Relaxed structures: Fm-3m BaTe(100) on P-1 HfZrO4(101) [baddeleyite (-101)]

4 cells of BaTe(100) on 3 of HfZrO4(101), with [011] along [010]; the film is strained by +4.6% and +1.8% in the plane and −0.7% along its normal. The learned potential PET-MAD placed the film on the substrate, for up to three pairs of terminations. DFT then relaxed up to 6 Å on each side of the interface, with the rest of the substrate held and the rest of the film rigid, and the same atoms of each slab alone.

The interface (24 Ba, 30 Hf, 120 O, 24 Te and 30 Zr atoms), relaxed in r2SCAN+rVV10:
228
Lattice="5.1936 0 0 0.0029 20.214 0 0 0 53.76" pbc="T T F"
O 4.848 0.855 7.298
O 4.849 7.593 7.298
O 4.85 14.331 7.298
O 4.019 3.836 8.221
Zr 5.077 5.802 8.243
O 4.02 10.574 8.221
Zr 5.077 12.54 8.243
O 4.021 17.312 8.221
Zr 5.078 19.278 8.243
O 1.297 4.189 8.437
O 1.298 10.927 8.437
O 1.299 17.665 8.437
Zr 0.15 2.324 8.622
Zr 0.151 9.062 8.622
Zr 0.152 15.8 8.622
O 1.014 0.339 9.287
O 1.015 7.077 9.287
O 1.016 13.815 9.287
O 3.562 6.021 9.476
O 3.563 12.759 9.476
O 3.564 19.497 9.476
Hf 2.811 4.038 9.919
Hf 2.812 10.776 9.919
Hf 2.812 17.515 9.919
O 3.915 2.04 10.128
O 3.916 8.778 10.128
O 3.917 15.516 10.128
O 1.409 2.516 10.457
O 1.41 9.254 10.457
O 1.411 15.992 10.457
Hf 2.447 0.568 10.67
Hf 2.448 7.306 10.67
Hf 2.449 14.044 10.67
O 1.786 5.343 11.197
O 1.787 12.081 11.197
O 1.788 18.819 11.197
O 4.363 4.213 11.388
O 4.364 10.951 11.388
O 4.365 17.689 11.388
Zr 5.024 2.321 12.054
Zr 5.025 9.059 12.054
Zr 5.026 15.797 12.054
O 3.986 0.323 12.204
O 3.987 7.061 12.204
O 3.987 13.799 12.204
O 1.322 0.786 12.453
O 1.323 7.524 12.453
O 1.324 14.262 12.453
Zr 0.268 5.521 12.558
Zr 0.269 12.259 12.558
Zr 0.27 18.997 12.558
O 0.917 3.595 13.23
O 0.918 10.333 13.23
O 0.919 17.071 13.23
O 3.504 2.486 13.421
O 3.505 9.224 13.421
O 3.506 15.962 13.421
Hf 2.853 0.533 14.032
Hf 2.854 7.271 14.032
Hf 2.856 14.009 14.032
O 3.889 5.287 14.18
O 3.89 12.025 14.18
O 3.891 18.764 14.18
O 1.396 5.774 14.435
O 1.397 12.512 14.435
O 1.398 19.25 14.435
Hf 2.43 3.79 14.583
Hf 2.431 10.528 14.583
Hf 2.432 17.266 14.583
O 1.78 1.837 15.194
O 1.78 8.575 15.194
O 1.782 15.313 15.194
O 4.367 0.728 15.385
O 4.368 7.466 15.385
O 4.369 14.204 15.385
Zr 5.014 5.521 16.03
Zr 5.015 12.259 16.03
Zr 5.015 18.997 16.03
O 3.96 3.54 16.17
O 3.961 10.278 16.17
O 3.962 17.016 16.17
O 1.311 4.016 16.413
O 1.312 10.754 16.413
O 1.313 17.492 16.413
Zr 0.258 2.035 16.553
Zr 0.259 8.773 16.553
Zr 0.26 15.511 16.553
O 0.903 0.089 17.198
O 0.904 6.827 17.198
O 0.905 13.565 17.198
O 3.492 5.718 17.389
O 3.493 12.456 17.389
O 3.494 19.194 17.389
Hf 2.841 3.766 18
Hf 2.842 10.504 18
Hf 2.843 17.242 18
O 3.875 1.782 18.148
O 3.876 8.52 18.148
O 3.877 15.258 18.148
O 1.382 2.268 18.403
O 1.383 9.006 18.403
O 1.385 15.744 18.403
Hf 2.417 0.285 18.551
Hf 2.418 7.023 18.551
Hf 2.419 13.761 18.551
O 1.767 5.07 19.162
O 1.768 11.808 19.162
O 1.769 18.546 19.162
O 4.354 3.961 19.353
O 4.355 10.699 19.353
O 4.356 17.437 19.353
Zr 5 2.016 19.998
Zr 5.001 8.754 19.998
Zr 5.002 15.492 19.998
O 3.946 0.034 20.138
O 3.947 6.772 20.138
O 3.948 13.51 20.138
O 1.298 0.511 20.381
O 1.299 7.249 20.381
O 1.3 13.987 20.381
Zr 0.245 5.267 20.521
Zr 0.246 12.005 20.521
Zr 0.247 18.743 20.521
O 0.891 3.322 21.166
O 0.892 10.06 21.166
O 0.893 16.798 21.166
O 3.478 2.213 21.357
O 3.479 8.951 21.357
O 3.48 15.689 21.357
Hf 2.812 0.273 21.992
Hf 2.83 7.03 22.012
Hf 2.754 13.762 21.978
O 3.886 5.069 22.114
O 3.888 11.791 22.148
O 3.882 18.5 22.133
O 1.371 12.201 22.339
O 1.385 5.509 22.364
O 1.371 18.967 22.378
Hf 2.424 3.518 22.474
Hf 2.386 17.007 22.537
Hf 2.402 10.197 22.551
O 1.581 15.123 22.971
O 1.719 1.604 23.085
O 1.699 8.328 23.126
O 4.242 0.419 23.449
O 4.275 7.188 23.489
O 3.822 13.794 23.807
Zr 5.038 5.287 23.941
Zr 5.016 11.895 23.948
O 3.976 3.341 24.013
Zr 4.997 18.731 23.995
O 3.885 16.802 24.142
O 3.9 10.018 24.177
O 1.326 3.752 24.324
O 1.303 17.244 24.442
O 1.327 10.471 24.473
Zr 0.21 1.761 24.565
O 1.043 13.362 24.646
Zr 0.198 15.29 24.579
Zr 0.237 8.491 24.741
O 1.07 20.055 24.976
O 1.095 6.56 25.078
O 3.811 5.346 25.589
Hf 2.718 13.58 25.708
O 3.808 18.874 25.677
Hf 2.72 3.446 25.778
O 4.084 11.994 25.756
O 3.846 1.662 25.995
Hf 2.752 10.341 26.104
O 4.045 15.122 26.144
Hf 2.746 16.98 26.074
O 3.95 8.277 26.197
O 1.53 15.312 26.151
O 1.358 1.982 26.321
Hf 2.472 0.079 26.388
Hf 2.576 6.688 26.444
O 1.48 8.712 26.488
O 1.828 12.075 26.755
O 1.82 4.713 27.004
O 1.761 18.448 27.05
Ba 0.511 13.397 28.676
Ba 0.605 3.45 28.857
Ba 0.534 8.58 29.06
Te 3.276 10.818 29.139
Te 3.144 16.023 29.094
Te 3.069 0.802 29.191
Ba 0.496 18.411 29.228
Te 3.244 6.245 29.27
Te 0.562 13.474 32.436
Te 0.556 3.401 32.483
Ba 3.139 0.875 32.618
Ba 3.16 5.948 32.626
Te 0.583 8.454 32.596
Ba 3.168 10.969 32.569
Ba 3.147 15.958 32.562
Te 0.557 18.544 32.642
Te 3.161 0.859 36.051
Ba 0.564 3.386 36.051
Te 3.161 5.913 36.051
Ba 0.565 8.44 36.051
Te 3.162 10.966 36.051
Ba 0.566 13.493 36.051
Te 3.163 16.02 36.051
Ba 0.566 18.547 36.051
Ba 3.161 0.859 39.535
Te 0.564 3.386 39.535
Ba 3.161 5.913 39.535
Te 0.565 8.44 39.535
Ba 3.162 10.966 39.535
Te 0.566 13.493 39.535
Ba 3.163 16.02 39.535
Te 0.566 18.547 39.535
Te 3.16 0.864 43.012
Ba 0.572 3.392 43.033
Te 3.161 5.917 43.012
Ba 0.573 8.446 43.033
Te 3.162 10.971 43.012
Ba 0.574 13.499 43.033
Te 3.163 16.024 43.012
Ba 0.575 18.553 43.033
Ba 3.167 0.86 46.401
Ba 3.168 5.914 46.401
Ba 3.169 10.967 46.401
Ba 3.169 16.021 46.401
Te 0.569 3.389 46.481
Te 0.569 8.443 46.481
Te 0.57 13.496 46.481
Te 0.571 18.549 46.481

The strained slab of Fm-3m BaTe(100) alone (24 Ba and 24 Te atoms), relaxed in r2SCAN+rVV10:
48
Lattice="5.1936 0 0 0.0029 20.214 0 0 0 30.72" pbc="T T F"
Te 3.182 0.848 6.67
Te 3.181 5.901 6.67
Te 3.182 10.955 6.671
Te 3.185 16.008 6.67
Ba 0.591 18.533 6.75
Ba 0.588 3.372 6.751
Ba 0.583 8.426 6.752
Ba 0.589 13.48 6.753
Ba 3.183 0.845 10.12
Te 0.582 3.375 10.141
Ba 3.181 5.9 10.118
Te 0.583 8.429 10.141
Ba 3.177 10.954 10.12
Te 0.581 13.484 10.141
Ba 3.178 16.007 10.121
Te 0.584 18.535 10.141
Te 3.176 0.844 13.621
Ba 0.58 3.371 13.621
Te 3.177 5.898 13.621
Ba 0.581 8.425 13.621
Te 3.178 10.951 13.621
Ba 0.582 13.478 13.621
Te 3.179 16.005 13.621
Ba 0.582 18.532 13.621
Ba 3.176 0.844 17.105
Te 0.58 3.371 17.105
Ba 3.177 5.898 17.105
Te 0.581 8.425 17.105
Ba 3.178 10.951 17.105
Te 0.582 13.478 17.105
Ba 3.179 16.005 17.105
Te 0.582 18.532 17.105
Te 3.176 0.849 20.581
Ba 0.588 3.377 20.603
Te 3.177 5.903 20.581
Ba 0.589 8.431 20.603
Te 3.178 10.956 20.581
Ba 0.59 13.485 20.603
Te 3.179 16.01 20.581
Ba 0.591 18.538 20.603
Ba 3.183 0.846 23.97
Ba 3.184 5.899 23.97
Ba 3.185 10.952 23.97
Ba 3.185 16.006 23.97
Te 0.585 3.374 24.05
Te 0.585 8.428 24.05
Te 0.586 13.481 24.05
Te 0.587 18.535 24.05

The interface (24 Ba, 30 Hf, 120 O, 24 Te and 30 Zr atoms), relaxed in r2SCAN+rVV10:
228
Lattice="5.1936 0 0 0.0029 20.214 0 0 0 53.76" pbc="T T F"
O 3.058 5.844 7.296
O 3.059 12.582 7.296
O 3.06 19.32 7.296
O 3.867 2.094 8.197
Hf 2.816 4.057 8.223
O 3.868 8.832 8.197
Hf 2.817 10.795 8.223
O 3.869 15.57 8.197
Hf 2.818 17.533 8.223
O 1.419 2.438 8.402
O 1.42 9.175 8.402
O 1.421 15.913 8.402
Hf 2.558 0.579 8.605
Hf 2.559 7.317 8.605
Hf 2.56 14.055 8.605
O 1.662 5.322 9.236
O 1.663 12.06 9.236
O 1.664 18.798 9.236
O 4.304 4.267 9.465
O 4.305 11.005 9.465
O 4.306 17.743 9.465
Zr 5.082 2.293 9.899
Zr 5.083 9.031 9.899
Zr 5.084 15.77 9.899
O 3.954 0.296 10.109
O 3.955 7.034 10.109
O 3.956 13.772 10.109
O 1.316 0.764 10.426
O 1.317 7.502 10.426
O 1.318 14.24 10.426
Zr 0.256 5.556 10.649
Zr 0.257 12.294 10.649
Zr 0.258 19.032 10.649
O 0.926 3.598 11.185
O 0.927 10.336 11.185
O 0.927 17.074 11.185
O 3.525 2.464 11.389
O 3.526 9.202 11.389
O 3.527 15.94 11.389
Hf 2.854 0.568 12.015
Hf 2.855 7.306 12.015
Hf 2.856 14.044 12.015
O 3.876 5.305 12.178
O 3.877 12.043 12.178
O 3.878 18.781 12.178
O 1.389 5.781 12.442
O 1.39 12.519 12.442
O 1.391 19.257 12.442
Hf 2.434 3.766 12.547
Hf 2.435 10.504 12.547
Hf 2.436 17.242 12.547
O 1.78 1.837 13.189
O 1.78 8.575 13.189
O 1.782 15.313 13.189
O 4.367 0.728 13.38
O 4.368 7.466 13.38
O 4.369 14.204 13.38
Zr 5.014 5.521 14.025
Zr 5.015 12.259 14.025
Zr 5.015 18.997 14.025
O 3.96 3.54 14.165
O 3.961 10.278 14.165
O 3.962 17.016 14.165
O 1.311 4.016 14.408
O 1.312 10.754 14.408
O 1.313 17.492 14.408
Zr 0.258 2.035 14.547
Zr 0.259 8.773 14.547
Zr 0.26 15.511 14.547
O 0.903 0.089 15.193
O 0.904 6.827 15.193
O 0.905 13.565 15.193
O 3.492 5.718 15.383
O 3.493 12.456 15.383
O 3.494 19.194 15.383
Hf 2.841 3.766 15.995
Hf 2.842 10.504 15.995
Hf 2.843 17.242 15.995
O 3.875 1.782 16.143
O 3.876 8.52 16.143
O 3.877 15.258 16.143
O 1.382 2.268 16.398
O 1.383 9.006 16.398
O 1.385 15.744 16.398
Hf 2.417 0.285 16.546
Hf 2.418 7.023 16.546
Hf 2.419 13.761 16.546
O 1.767 5.07 17.157
O 1.768 11.808 17.157
O 1.769 18.546 17.157
O 4.354 3.961 17.348
O 4.355 10.699 17.348
O 4.356 17.437 17.348
Zr 5 2.016 17.993
Zr 5.001 8.754 17.993
Zr 5.002 15.492 17.993
O 3.946 0.034 18.133
O 3.947 6.772 18.133
O 3.948 13.51 18.133
O 1.298 0.511 18.376
O 1.299 7.249 18.376
O 1.3 13.987 18.376
Zr 0.245 5.267 18.515
Zr 0.246 12.005 18.515
Zr 0.247 18.743 18.515
O 0.891 3.322 19.161
O 0.892 10.06 19.161
O 0.893 16.798 19.161
O 3.478 2.213 19.352
O 3.479 8.951 19.352
O 3.48 15.689 19.352
Hf 2.828 0.261 19.963
Hf 2.829 6.998 19.963
Hf 2.83 13.736 19.963
O 3.863 5.015 20.111
O 3.864 11.753 20.111
O 3.865 18.491 20.111
O 1.37 5.501 20.366
O 1.371 12.239 20.366
O 1.372 18.977 20.366
Hf 2.404 3.517 20.514
Hf 2.405 10.255 20.514
Hf 2.406 16.993 20.514
O 1.754 1.565 21.125
O 1.755 8.303 21.125
O 1.756 15.041 21.125
O 4.341 0.456 21.316
O 4.342 7.194 21.316
O 4.343 13.932 21.316
Zr 5.005 5.258 21.979
Zr 4.988 12.018 22
Zr 5.062 18.749 21.963
O 3.926 3.281 22.116
O 3.918 10.064 22.105
O 3.919 16.785 22.134
O 1.285 3.735 22.35
O 1.267 10.491 22.334
O 1.282 17.181 22.313
Zr 0.213 8.503 22.437
Zr 0.251 1.777 22.501
Zr 0.234 15.191 22.513
O 1.056 20.108 22.959
O 0.912 6.594 23.08
O 0.937 13.321 23.118
O 3.561 5.41 23.439
O 3.534 12.181 23.488
O 3.943 18.792 23.782
Hf 2.769 10.27 23.918
Hf 2.791 16.886 23.929
Hf 2.815 3.496 23.965
O 3.813 8.32 23.988
O 3.903 1.562 24.103
O 3.882 14.998 24.142
O 1.313 8.748 24.306
O 1.341 2.019 24.416
Hf 2.414 6.746 24.546
O 1.308 15.466 24.453
Hf 2.421 0.061 24.558
O 1.569 18.342 24.635
Hf 2.388 13.483 24.708
O 1.572 4.82 24.956
O 1.539 11.545 25.041
O 4.003 3.638 25.625
O 3.991 10.341 25.55
O 3.717 16.972 25.726
Zr 5.095 18.562 25.72
Zr 5.08 8.432 25.768
O 3.941 6.646 25.98
O 1.104 0.097 26.124
Zr 5.051 1.743 26.063
Zr 5.042 15.308 26.093
O 3.76 20.123 26.125
O 3.849 13.298 26.187
O 1.264 6.962 26.287
Zr 0.144 5.064 26.361
Zr 0.044 11.686 26.41
O 1.154 13.687 26.449
O 0.777 17.055 26.774
O 0.798 9.701 26.989
O 0.836 3.215 27.058
Ba 2.087 18.35 28.73
Ba 2.001 8.429 28.861
Te 4.662 0.754 29.111
Ba 2.088 13.548 29.052
Ba 2.109 3.165 29.234
Te 4.726 5.797 29.196
Te 4.537 15.787 29.163
Te 4.561 11.21 29.269
Te 2.058 8.373 32.491
Te 2.055 18.439 32.454
Ba 4.662 0.712 32.575
Te 2.059 3.298 32.647
Ba 4.669 5.849 32.623
Ba 4.65 10.917 32.63
Te 2.034 13.422 32.599
Ba 4.644 15.929 32.585
Te 4.648 0.774 36.06
Ba 2.051 3.3 36.06
Te 4.649 5.827 36.06
Ba 2.052 8.354 36.06
Te 4.649 10.881 36.06
Ba 2.053 13.407 36.06
Te 4.65 15.934 36.06
Ba 2.054 18.461 36.06
Ba 4.648 0.774 39.544
Te 2.051 3.3 39.544
Ba 4.649 5.827 39.544
Te 2.052 8.354 39.544
Ba 4.649 10.881 39.544
Te 2.053 13.407 39.544
Ba 4.65 15.934 39.544
Te 2.054 18.461 39.544
Te 4.648 0.778 43.021
Ba 2.06 3.307 43.042
Te 4.649 5.832 43.021
Ba 2.06 8.36 43.042
Te 4.649 10.885 43.021
Ba 2.061 13.414 43.042
Te 4.65 15.939 43.021
Ba 2.062 18.467 43.042
Ba 4.655 0.775 46.41
Ba 4.655 5.828 46.41
Ba 4.656 10.882 46.41
Ba 4.657 15.935 46.41
Te 2.056 3.304 46.49
Te 2.057 8.357 46.49
Te 2.057 13.411 46.49
Te 2.058 18.464 46.49
